Relaxed crystal structures

Sr3WO6 (P21/c), relaxed in HSE06:
{"group": "P2_1/n", "cell": {"a": 5.816, "b": 6.059, "c": 8.35, "beta": 89.91}, "sites": [["W", "2a", 0, 0, 0], ["Sr", "2d", 0, 0, 0.5], ["Sr", "4e", 0.5141, 0.9493, 0.245], ["O", "4e", 0.1021, 0.0475, 0.2162], ["O", "4e", 0.7319, 0.1734, 0.0445], ["O", "4e", 0.1659, 0.2613, 0.9349]]}

Sr2WO5 (P21/c), relaxed in HSE06:
{"group": "P2_1/c", "cell": {"a": 10.339, "b": 7.427, "c": 7.618, "beta": 103.18}, "sites": [["Sr", "4e", 0.1624, 0.1223, 0.5073], ["Sr", "4e", 0.5305, 0.6351, 0.1927], ["W", "4e", 0.1939, 0.5882, 0.5062], ["O", "4e", 0.1991, 0.4493, 0.6977], ["O", "4e", 0.132, 0.4436, 0.3217], ["O", "4e", 0.3602, 0.6462, 0.5127], ["O", "4e", 0.0949, 0.7841, 0.5057], ["O", "4e", 0.392, 0.3721, 0.0855]]}

Sr4W3O13 (P-1), relaxed in HSE06:
{"group": "P-1", "cell": {"a": 7.746, "b": 7.144, "c": 22.653, "alpha": 87.28, "beta": 90.84, "gamma": 90.2}, "sites": [["W", "2i", 0.3782, 0.8857, 0.0709], ["W", "2i", 0.1286, 0.3853, 0.0716], ["W", "2i", 0.8869, 0.154, 0.2154], ["W", "2i", 0.6352, 0.6578, 0.2139], ["W", "2i", 0.3988, 0.4364, 0.356], ["W", "2i", 0.1356, 0.9372, 0.3564], ["Sr", "2i", 0.8785, 0.8854, 0.0715], ["Sr", "2i", 0.6289, 0.3856, 0.0717], ["Sr", "2i", 0.3866, 0.1568, 0.2141], ["Sr", "2i", 0.1358, 0.6565, 0.2138], ["Sr", "2i", 0.8973, 0.4328, 0.3568], ["Sr", "2i", 0.6389, 0.9224, 0.3589], ["Sr", "2i", 0.3916, 0.7772, 0.501], ["Sr", "2i", 0.1289, 0.2944, 0.5004], ["O", "2i", 0.5634, 0.0317, 0.062], ["O", "2i", 0.191, 0.9783, 0.0339], ["O", "2i", 0.3324, 0.8672, 0.1476], ["O", "2i", 0.425, 0.6659, 0.0412], ["O", "2i", 0.9434, 0.2399, 0.0809], ["O", "2i", 0.3159, 0.2937, 0.109], ["O", "2i", 0.1735, 0.4037, 0.9948], ["O", "2i", 0.081, 0.6049, 0.1012], ["O", "2i", 0.0709, 0.3012, 0.2058], ["O", "2i", 0.7002, 0.2498, 0.1789], ["O", "2i", 0.846, 0.1321, 0.2927], ["O", "2i", 0.9327, 0.937, 0.1838], ["O", "2i", 0.4502, 0.5111, 0.2245], ["O", "2i", 0.8251, 0.5712, 0.2506], ["O", "2i", 0.6784, 0.6736, 0.137], ["O", "2i", 0.5876, 0.8795, 0.2417], ["O", "2i", 0.5814, 0.5826, 0.344], ["O", "2i", 0.2048, 0.5225, 0.3214], ["O", "2i", 0.3792, 0.4135, 0.434], ["O", "2i", 0.4562, 0.2157, 0.3292], ["O", "2i", 0.9546, 0.7913, 0.3748], ["O", "2i", 0.3176, 0.8387, 0.3937], ["O", "2i", 0.182, 0.9472, 0.2793], ["O", "2i", 0.1045, 0.1582, 0.3866], ["O", "2i", 0.8501, 0.4048, 0.4585], ["O", "2i", 0.661, 0.9274, 0.461]]}

Sr7W5O22 (P-1), relaxed in HSE06:
{"group": "P-1", "cell": {"a": 7.743, "b": 7.188, "c": 20.128, "alpha": 100.55, "beta": 79.3, "gamma": 89.91}, "sites": [["W", "2i", 0.1255, 0.2479, 0.999], ["W", "2i", 0.5465, 0.6291, 0.1657], ["W", "2i", 0.2942, 0.1268, 0.1643], ["W", "2i", 0.9733, 1.0031, 0.3354], ["W", "2i", 0.7006, 0.5089, 0.3323], ["Sr", "2i", 0.6254, 0.251, 0.0006], ["Sr", "2i", 0.0466, 0.6277, 0.1659], ["Sr", "2i", 0.7963, 0.1307, 0.1675], ["Sr", "2i", 0.4726, 1.015, 0.3314], ["Sr", "2i", 0.2088, 0.4946, 0.3316], ["Sr", "2i", 0.8723, 0.701, 0.5006], ["Sr", "2i", 0.634, 0.1888, 0.5056], ["O", "2i", 0.3152, 0.3868, 0.9882], ["O", "2i", 0.9601, 0.3132, 0.9562], ["O", "2i", 0.0337, 0.2869, 0.0884], ["O", "2i", 0.1903, 0.0072, 0.9638], ["O", "2i", 0.7361, 0.7692, 0.1568], ["O", "2i", 0.3805, 0.6939, 0.1228], ["O", "2i", 0.4547, 0.6634, 0.2547], ["O", "2i", 0.6142, 0.3887, 0.1311], ["O", "2i", 0.1028, 0.9908, 0.1786], ["O", "2i", 0.4604, 0.0669, 0.2075], ["O", "2i", 0.3847, 0.0862, 0.0747], ["O", "2i", 0.23, 0.3674, 0.1976], ["O", "2i", 0.1584, 0.1479, 0.3256], ["O", "2i", 0.8012, 0.0702, 0.296], ["O", "2i", 0.9058, 0.0208, 0.4253], ["O", "2i", 0.0468, 0.7659, 0.2994], ["O", "2i", 0.5148, 0.3661, 0.339], ["O", "2i", 0.8422, 0.4515, 0.3858], ["O", "2i", 0.8158, 0.4685, 0.2448], ["O", "2i", 0.6262, 0.745, 0.3694], ["O", "2i", 0.3845, 0.0942, 0.4506], ["O", "2i", 0.1734, 0.5824, 0.45]]}

Sr7W5O22 (P-1), relaxed in HSE06:
{"group": "P-1", "cell": {"a": 7.815, "b": 7.121, "c": 19.439, "alpha": 93.63, "beta": 89.56, "gamma": 89.68}, "sites": [["W", "2i", 0.1252, 0.2514, 0.9992], ["W", "2i", 0.624, 0.5704, 0.1672], ["W", "2i", 0.3724, 0.0717, 0.1648], ["W", "2i", 0.1281, 0.8954, 0.3359], ["W", "2i", 0.862, 0.3906, 0.3337], ["Sr", "2i", 0.6254, 0.2501, 0], ["Sr", "2i", 0.1237, 0.5713, 0.1671], ["Sr", "2i", 0.8764, 0.0704, 0.1659], ["Sr", "2i", 0.6356, 0.898, 0.3292], ["Sr", "2i", 0.3561, 0.3869, 0.3343], ["Sr", "2i", 0.1524, 0.2342, 0.5041], ["Sr", "2i", 0.4118, 0.7506, 0.5063], ["O", "2i", 0.3093, 0.3928, 0.9883], ["O", "2i", 0.9415, 0.3305, 0.9557], ["O", "2i", 0.0745, 0.259, 0.0886], ["O", "2i", 0.1734, 0.02, 0.9645], ["O", "2i", 0.8085, 0.7126, 0.1578], ["O", "2i", 0.4401, 0.6521, 0.1243], ["O", "2i", 0.5773, 0.5737, 0.2569], ["O", "2i", 0.6745, 0.3406, 0.1315], ["O", "2i", 0.1891, 0.9294, 0.1772], ["O", "2i", 0.5585, 0.9972, 0.2075], ["O", "2i", 0.4206, 0.063, 0.075], ["O", "2i", 0.3226, 0.3031, 0.1982], ["O", "2i", 0.3088, 0.0376, 0.3225], ["O", "2i", 0.9407, 0.9735, 0.2939], ["O", "2i", 0.1068, 0.8926, 0.4271], ["O", "2i", 0.1859, 0.6679, 0.3004], ["O", "2i", 0.6697, 0.2665, 0.3509], ["O", "2i", 0.0256, 0.2981, 0.3836], ["O", "2i", 0.9256, 0.3729, 0.245], ["O", "2i", 0.8371, 0.6264, 0.3663], ["O", "2i", 0.6245, 0.918, 0.4462], ["O", "2i", 0.3487, 0.4339, 0.4526]]}

Sr7W5O22 (P-1), relaxed in HSE06:
{"group": "P-1", "cell": {"a": 7.753, "b": 7.147, "c": 19.731, "alpha": 92.99, "beta": 79.64, "gamma": 90.24}, "sites": [["W", "2i", 0.125, 0.2505, 0.9995], ["W", "2i", 0.5507, 0.5638, 0.1679], ["W", "2i", 0.2999, 0.0675, 0.1663], ["W", "2i", 0.9818, 0.891, 0.332], ["W", "2i", 0.7182, 0.3919, 0.3325], ["Sr", "2i", 0.6245, 0.25, -0.0003], ["Sr", "2i", 0.0511, 0.5664, 0.1666], ["Sr", "2i", 0.8004, 0.0662, 0.1661], ["Sr", "2i", 0.4799, 0.8874, 0.3329], ["Sr", "2i", 0.2202, 0.3778, 0.3354], ["Sr", "2i", 0.8909, 0.2776, 0.5012], ["Sr", "2i", 0.6287, 0.7947, 0.5005], ["O", "2i", 0.3154, 0.3932, 0.9892], ["O", "2i", 0.9595, 0.3305, 0.9559], ["O", "2i", 0.0347, 0.2562, 0.089], ["O", "2i", 0.1893, 0.0215, 0.9649], ["O", "2i", 0.7399, 0.7081, 0.1566], ["O", "2i", 0.385, 0.6481, 0.1254], ["O", "2i", 0.4653, 0.5665, 0.2581], ["O", "2i", 0.6146, 0.337, 0.1309], ["O", "2i", 0.109, 0.924, 0.1787], ["O", "2i", 0.4685, 0.9926, 0.2091], ["O", "2i", 0.3874, 0.0589, 0.0765], ["O", "2i", 0.2363, 0.2978, 0.1987], ["O", "2i", 0.1711, 0.0334, 0.318], ["O", "2i", 0.8078, 0.9659, 0.2917], ["O", "2i", 0.9172, 0.8927, 0.423], ["O", "2i", 0.0547, 0.6618, 0.3007], ["O", "2i", 0.5268, 0.2517, 0.3541], ["O", "2i", 0.8788, 0.3054, 0.3759], ["O", "2i", 0.8088, 0.3776, 0.2426], ["O", "2i", 0.6698, 0.6223, 0.3677], ["O", "2i", 0.3742, 0.8915, 0.4516], ["O", "2i", 0.1833, 0.415, 0.4546]]}

Sr2WO4(O2) (P21/c), relaxed in HSE06:
{"group": "P2_1/c", "cell": {"a": 10.498, "b": 7.686, "c": 7.703, "beta": 108.58}, "sites": [["Sr", "4e", 0.132, 0.1249, 0.4576], ["Sr", "4e", 0.5373, 0.6413, 0.2143], ["W", "4e", 0.185, 0.5894, 0.4833], ["O", "4e", 0.1644, 0.4465, 0.6538], ["O", "4e", 0.1198, 0.4831, 0.2692], ["O", "4e", 0.3583, 0.6431, 0.5436], ["O", "4e", 0.0935, 0.7834, 0.4773], ["O", "4e", 0.384, 0.4023, 0.0695], ["O", "4e", 0.3432, 0.2351, 0.9757]]}
